Relaxed surfaces of Bi2Ni9S8 (P4/mmm)

Miller indices refer to the conventional cell with roughly a = 7.3 Å, c = 5.5 Å. A slab's termination, or an adsorbate's site, needn't be the most stable one. Unless it was free, the lattice is the bulk crystal's, which may come from another functional.

A (201) slab (12 Bi, 54 Ni and 48 S atoms), relaxed in RPBE:
114
Lattice="14.8953 0 0 7.4476 13.1553 0 0 0 23.6688" pbc="T T F"
Bi 7.448 8.633 7.383
S 7.448 12.453 7.645
S 14.895 12.49 7.636
Bi 3.735 0.1 8.282
Bi 11.16 0.1 8.282
Ni 1.284 1.058 8.323
Ni 6.172 1.086 8.31
Ni 8.723 1.086 8.31
Ni 13.612 1.058 8.323
S 2.085 3.084 8.524
S 12.81 3.084 8.524
Ni 3.725 4.626 8.451
Ni 11.17 4.626 8.451
S 5.364 3.099 8.55
S 9.531 3.099 8.55
S 5.15 6.428 8.699
S 9.746 6.428 8.699
S 12.633 6.404 8.695
S 17.158 6.404 8.695
S 12.981 9.751 8.841
S 16.809 9.751 8.841
Ni 11.192 8.237 8.927
Ni 18.598 8.237 8.927
Ni 14.895 6.487 8.998
Ni 7.448 6.581 8.997
S 5.533 9.709 9
S 9.363 9.709 9
Ni 11.165 10.807 9.014
Ni 18.625 10.807 9.014
Ni 8.805 11.923 9.574
Ni 13.51 11.938 9.555
Ni 16.28 11.938 9.555
Ni 20.986 11.923 9.574
Ni 3.72 2.417 10.008
Ni 11.175 2.417 10.008
S 7.448 0.557 10.072
S 14.895 0.56 10.086
Bi 7.448 4.178 10.126
Bi 14.895 4.155 10.078
Ni 3.709 6.058 10.563
Ni 11.186 6.058 10.563
S 14.895 7.818 10.669
S 7.448 7.761 10.83
Ni 13.592 9.69 10.996
Ni 16.199 9.69 10.996
Ni 6.182 9.662 11.138
Ni 8.714 9.662 11.138
Ni 3.71 0.075 11.417
Ni 11.185 0.075 11.417
S 9.473 11.732 11.743
S 12.842 11.734 11.724
S 16.948 11.734 11.724
S 20.317 11.732 11.743
S 2.363 1.982 11.834
S 5.07 1.982 11.834
Ni 7.448 1.982 11.834
S 9.826 1.982 11.834
S 12.532 1.982 11.834
Ni 14.895 1.982 11.834
Bi 11.171 8.559 11.834
Bi 18.619 8.559 11.834
S 5.395 5.385 11.945
S 9.501 5.385 11.945
S 12.87 5.387 11.926
S 16.921 5.387 11.926
Ni 3.71 3.888 12.252
Ni 11.185 3.888 12.252
Ni 13.629 7.457 12.531
Ni 16.161 7.457 12.531
Ni 6.144 7.429 12.673
Ni 8.751 7.429 12.673
S 14.895 9.358 12.839
S 7.448 9.301 12.999
Ni 11.157 11.061 13.106
Ni 18.634 11.061 13.106
Bi 14.895 12.941 13.543
S 7.448 3.406 13.597
S 14.895 3.403 13.583
Bi 7.448 12.964 13.59
Ni 3.72 1.546 13.66
Ni 11.175 1.546 13.66
Ni 6.062 5.181 14.114
Ni 8.833 5.181 14.114
Ni 13.538 5.195 14.095
Ni 16.252 5.195 14.095
Ni 3.718 6.311 14.654
Ni 11.178 6.311 14.654
S 12.98 7.41 14.669
S 16.81 7.41 14.669
Ni 11.151 8.881 14.742
Ni 18.64 8.881 14.742
Ni 14.895 10.537 14.671
Ni 7.448 10.631 14.671
S 5.533 7.367 14.828
S 9.362 7.367 14.828
S 9.71 10.715 14.974
S 12.597 10.691 14.969
S 17.193 10.691 14.969
S 20.081 10.715 14.974
S 2.085 0.879 15.145
S 5.364 0.864 15.119
S 9.531 0.864 15.119
S 12.81 0.879 15.145
Ni 11.173 12.493 15.218
Ni 18.618 12.493 15.218
Ni 13.612 2.905 15.345
Ni 16.179 2.905 15.345
Ni 6.172 2.877 15.358
Ni 8.723 2.877 15.358
Bi 3.735 3.864 15.387
Bi 11.16 3.864 15.387
S 7.448 4.628 16.033
S 14.895 4.665 16.024
Bi 14.895 8.486 16.285

A (201) slab with H added as an adsorbate (12 Bi, 1 H, 54 Ni and 48 S atoms), relaxed in RPBE with the first 73 atoms held:
115
Lattice="14.8953 0 0 7.4476 13.1553 0 0 0 23.6688" pbc="T T F"
Bi 7.448 8.633 6.133
S 7.448 12.453 6.395
S 14.895 12.49 6.386
Bi 3.735 0.1 7.032
Bi 11.16 0.1 7.032
Ni 1.284 1.058 7.073
Ni 6.172 1.086 7.06
Ni 8.723 1.086 7.06
Ni 13.612 1.058 7.073
Ni 3.725 4.626 7.201
Ni 11.17 4.626 7.201
S 2.085 3.084 7.274
S 5.364 3.099 7.3
S 9.531 3.099 7.3
S 12.81 3.084 7.274
S 5.15 6.428 7.449
S 9.746 6.428 7.449
S 12.633 6.404 7.445
S 17.158 6.404 7.445
S 12.981 9.751 7.591
S 16.809 9.751 7.591
Ni 14.895 6.487 7.748
Ni 7.448 6.581 7.747
Ni 11.192 8.237 7.677
Ni 18.598 8.237 7.677
S 5.533 9.709 7.75
S 9.363 9.709 7.75
Ni 11.165 10.807 7.764
Ni 18.625 10.807 7.764
Ni 8.805 11.923 8.324
Ni 13.51 11.938 8.305
Ni 16.28 11.938 8.305
Ni 20.986 11.923 8.324
S 7.448 0.557 8.822
S 14.895 0.56 8.836
Ni 3.72 2.417 8.758
Ni 11.175 2.417 8.758
Bi 14.895 4.155 8.828
Bi 7.448 4.178 8.876
Ni 3.709 6.058 9.313
Ni 11.186 6.058 9.313
S 14.895 7.818 9.419
S 7.448 7.761 9.58
Ni 13.592 9.69 9.746
Ni 16.199 9.69 9.746
Ni 6.182 9.662 9.888
Ni 8.714 9.662 9.888
Ni 3.71 0.075 10.167
Ni 11.185 0.075 10.167
S 9.473 11.732 10.493
S 12.842 11.734 10.474
S 16.948 11.734 10.474
S 20.317 11.732 10.493
S 2.363 1.982 10.584
S 5.07 1.982 10.584
Ni 7.448 1.982 10.584
S 9.826 1.982 10.584
S 12.532 1.982 10.584
Ni 14.895 1.982 10.584
Bi 11.171 8.559 10.584
Bi 18.619 8.559 10.584
S 5.395 5.385 10.695
S 9.501 5.385 10.695
S 12.87 5.387 10.676
S 16.921 5.387 10.676
Ni 3.71 3.888 11.002
Ni 11.185 3.888 11.002
Ni 13.629 7.457 11.281
Ni 16.161 7.457 11.281
Ni 6.144 7.429 11.423
Ni 8.751 7.429 11.423
S 14.895 9.358 11.589
S 7.448 9.301 11.749
Ni 11.156 11.051 11.847
Ni 18.634 11.051 11.847
S 14.895 3.412 12.327
Bi 14.895 12.982 12.299
Ni 3.715 1.557 12.412
Ni 11.18 1.557 12.412
Bi 7.448 12.968 12.359
S 7.448 3.636 12.68
Ni 5.829 5.163 12.859
Ni 9.066 5.163 12.859
Ni 13.547 5.208 12.854
Ni 16.244 5.208 12.854
S 13.009 7.434 13.427
S 16.781 7.434 13.427
Ni 7.448 10.625 13.424
Ni 14.895 10.56 13.412
Ni 3.658 6.336 13.516
Ni 11.238 6.336 13.516
Ni 11.143 8.888 13.509
Ni 18.648 8.888 13.509
S 5.514 7.334 13.574
S 9.381 7.334 13.574
S 9.697 10.706 13.729
S 12.59 10.696 13.705
S 17.2 10.696 13.705
S 20.093 10.706 13.729
S 5.313 0.846 13.841
S 9.582 0.846 13.841
S 2.082 0.876 13.91
S 12.813 0.876 13.91
Ni 11.16 12.472 13.964
Ni 18.631 12.472 13.964
Ni 13.601 2.915 14.075
Ni 16.19 2.915 14.075
Bi 3.766 3.868 14.196
Bi 11.129 3.868 14.196
Ni 6.156 2.823 14.289
Ni 8.74 2.823 14.289
S 14.895 4.673 14.756
Bi 14.895 8.527 15.047
S 7.448 3.251 16.08
H 7.448 2.031 16.68

A (201) slab with H added as an adsorbate (12 Bi, 1 H, 54 Ni and 48 S atoms), relaxed in RPBE with the first 73 atoms held:
115
Lattice="14.8953 0 0 7.4476 13.1553 0 0 0 23.6688" pbc="T T F"
Bi 7.448 8.633 6.133
S 7.448 12.453 6.395
S 14.895 12.49 6.386
Bi 3.735 0.1 7.032
Bi 11.16 0.1 7.032
Ni 1.284 1.058 7.073
Ni 6.172 1.086 7.06
Ni 8.723 1.086 7.06
Ni 13.612 1.058 7.073
Ni 3.725 4.626 7.201
Ni 11.17 4.626 7.201
S 2.085 3.084 7.274
S 5.364 3.099 7.3
S 9.531 3.099 7.3
S 12.81 3.084 7.274
S 5.15 6.428 7.449
S 9.746 6.428 7.449
S 12.633 6.404 7.445
S 17.158 6.404 7.445
S 12.981 9.751 7.591
S 16.809 9.751 7.591
Ni 14.895 6.487 7.748
Ni 7.448 6.581 7.747
Ni 11.192 8.237 7.677
Ni 18.598 8.237 7.677
S 5.533 9.709 7.75
S 9.363 9.709 7.75
Ni 11.165 10.807 7.764
Ni 18.625 10.807 7.764
Ni 8.805 11.923 8.324
Ni 13.51 11.938 8.305
Ni 16.28 11.938 8.305
Ni 20.986 11.923 8.324
S 7.448 0.557 8.822
S 14.895 0.56 8.836
Ni 3.72 2.417 8.758
Ni 11.175 2.417 8.758
Bi 14.895 4.155 8.828
Bi 7.448 4.178 8.876
Ni 3.709 6.058 9.313
Ni 11.186 6.058 9.313
S 14.895 7.818 9.419
S 7.448 7.761 9.58
Ni 13.592 9.69 9.746
Ni 16.199 9.69 9.746
Ni 6.182 9.662 9.888
Ni 8.714 9.662 9.888
Ni 3.71 0.075 10.167
Ni 11.185 0.075 10.167
S 9.473 11.732 10.493
S 12.842 11.734 10.474
S 16.948 11.734 10.474
S 20.317 11.732 10.493
S 2.363 1.982 10.584
S 5.07 1.982 10.584
Ni 7.448 1.982 10.584
S 9.826 1.982 10.584
S 12.532 1.982 10.584
Ni 14.895 1.982 10.584
Bi 11.171 8.559 10.584
Bi 18.619 8.559 10.584
S 5.395 5.385 10.695
S 9.501 5.385 10.695
S 12.87 5.387 10.676
S 16.921 5.387 10.676
Ni 3.71 3.888 11.002
Ni 11.185 3.888 11.002
Ni 13.629 7.457 11.281
Ni 16.161 7.457 11.281
Ni 6.144 7.429 11.423
Ni 8.751 7.429 11.423
S 14.895 9.358 11.589
S 7.448 9.301 11.749
Ni 11.157 11.067 11.863
Ni 18.634 11.067 11.863
S 7.448 3.409 12.345
S 14.895 3.404 12.342
Bi 7.448 12.95 12.324
Bi 14.895 12.957 12.303
Ni 3.709 1.535 12.387
Ni 11.186 1.535 12.387
Ni 13.535 5.193 12.849
Ni 16.255 5.193 12.849
Ni 6.031 5.126 12.873
Ni 8.864 5.126 12.873
S 12.979 7.415 13.415
S 16.811 7.415 13.415
Ni 14.895 10.544 13.422
Ni 7.448 10.626 13.426
Ni 3.707 6.309 13.456
Ni 11.188 6.309 13.456
Ni 11.158 8.885 13.493
Ni 18.632 8.885 13.493
S 5.52 7.367 13.567
S 9.375 7.367 13.567
S 9.708 10.711 13.73
S 12.596 10.702 13.724
S 17.195 10.702 13.724
S 20.082 10.711 13.73
S 5.322 0.893 13.836
S 9.574 0.893 13.836
S 2.073 0.879 13.874
S 12.822 0.879 13.874
Ni 11.159 12.49 13.994
Ni 18.631 12.49 13.994
Ni 13.617 2.909 14.116
Ni 16.173 2.909 14.116
Bi 3.74 3.835 14.113
Bi 11.156 3.835 14.113
Ni 6.227 2.885 14.26
Ni 8.668 2.885 14.26
S 7.448 4.778 14.741
S 14.895 4.669 14.789
Bi 14.895 8.483 15.03
H 7.448 2.18 15.065

A (201) slab (12 Bi, 54 Ni and 48 S atoms), relaxed in RPBE with the first 73 atoms held:
114
Lattice="14.8953 0 0 7.4476 13.1553 0 0 0 23.6688" pbc="T T F"
Bi 7.448 8.633 6.133
S 7.448 12.453 6.395
S 14.895 12.49 6.386
Bi 3.735 0.1 7.032
Bi 11.16 0.1 7.032
Ni 1.284 1.058 7.073
Ni 6.172 1.086 7.06
Ni 8.723 1.086 7.06
Ni 13.612 1.058 7.073
Ni 3.725 4.626 7.201
Ni 11.17 4.626 7.201
S 2.085 3.084 7.274
S 5.364 3.099 7.3
S 9.531 3.099 7.3
S 12.81 3.084 7.274
S 5.15 6.428 7.449
S 9.746 6.428 7.449
S 12.633 6.404 7.445
S 17.158 6.404 7.445
S 12.981 9.751 7.591
S 16.809 9.751 7.591
Ni 14.895 6.487 7.748
Ni 7.448 6.581 7.747
Ni 11.192 8.237 7.677
Ni 18.598 8.237 7.677
S 5.533 9.709 7.75
S 9.363 9.709 7.75
Ni 11.165 10.807 7.764
Ni 18.625 10.807 7.764
Ni 8.805 11.923 8.324
Ni 13.51 11.938 8.305
Ni 16.28 11.938 8.305
Ni 20.986 11.923 8.324
S 7.448 0.557 8.822
S 14.895 0.56 8.836
Ni 3.72 2.417 8.758
Ni 11.175 2.417 8.758
Bi 14.895 4.155 8.828
Bi 7.448 4.178 8.876
Ni 3.709 6.058 9.313
Ni 11.186 6.058 9.313
S 14.895 7.818 9.419
S 7.448 7.761 9.58
Ni 13.592 9.69 9.746
Ni 16.199 9.69 9.746
Ni 6.182 9.662 9.888
Ni 8.714 9.662 9.888
Ni 3.71 0.075 10.167
Ni 11.185 0.075 10.167
S 9.473 11.732 10.493
S 12.842 11.734 10.474
S 16.948 11.734 10.474
S 20.317 11.732 10.493
S 2.363 1.982 10.584
S 5.07 1.982 10.584
Ni 7.448 1.982 10.584
S 9.826 1.982 10.584
S 12.532 1.982 10.584
Ni 14.895 1.982 10.584
Bi 11.171 8.559 10.584
Bi 18.619 8.559 10.584
S 5.395 5.385 10.695
S 9.501 5.385 10.695
S 12.87 5.387 10.676
S 16.921 5.387 10.676
Ni 3.71 3.888 11.002
Ni 11.185 3.888 11.002
Ni 13.629 7.457 11.281
Ni 16.161 7.457 11.281
Ni 6.144 7.429 11.423
Ni 8.751 7.429 11.423
S 14.895 9.358 11.589
S 7.448 9.301 11.749
Ni 11.155 11.046 11.849
Ni 18.636 11.046 11.849
S 14.895 3.409 12.323
Bi 14.895 12.974 12.289
Ni 3.713 1.568 12.416
Ni 11.182 1.568 12.416
Bi 7.448 12.962 12.351
S 7.448 3.592 12.637
Ni 13.556 5.21 12.846
Ni 16.235 5.21 12.846
Ni 5.81 5.119 12.853
Ni 9.085 5.119 12.853
S 13.005 7.429 13.426
S 16.785 7.429 13.426
Ni 7.448 10.621 13.424
Ni 14.895 10.556 13.413
Ni 3.653 6.308 13.493
Ni 11.243 6.308 13.493
Ni 11.14 8.87 13.506
Ni 18.651 8.87 13.506
S 5.511 7.303 13.57
S 9.384 7.303 13.57
S 9.698 10.696 13.727
S 12.587 10.685 13.706
S 17.204 10.685 13.706
S 20.092 10.696 13.727
S 5.312 0.839 13.824
S 9.583 0.839 13.824
S 2.08 0.874 13.906
S 12.815 0.874 13.906
Ni 11.155 12.47 13.962
Ni 18.635 12.47 13.962
Ni 13.597 2.914 14.065
Ni 16.193 2.914 14.065
Ni 6.154 2.822 14.319
Ni 8.741 2.822 14.319
Bi 3.762 3.87 14.276
Bi 11.134 3.87 14.276
S 14.895 4.676 14.746
Bi 14.895 8.523 15.043
S 7.448 3.381 15.909
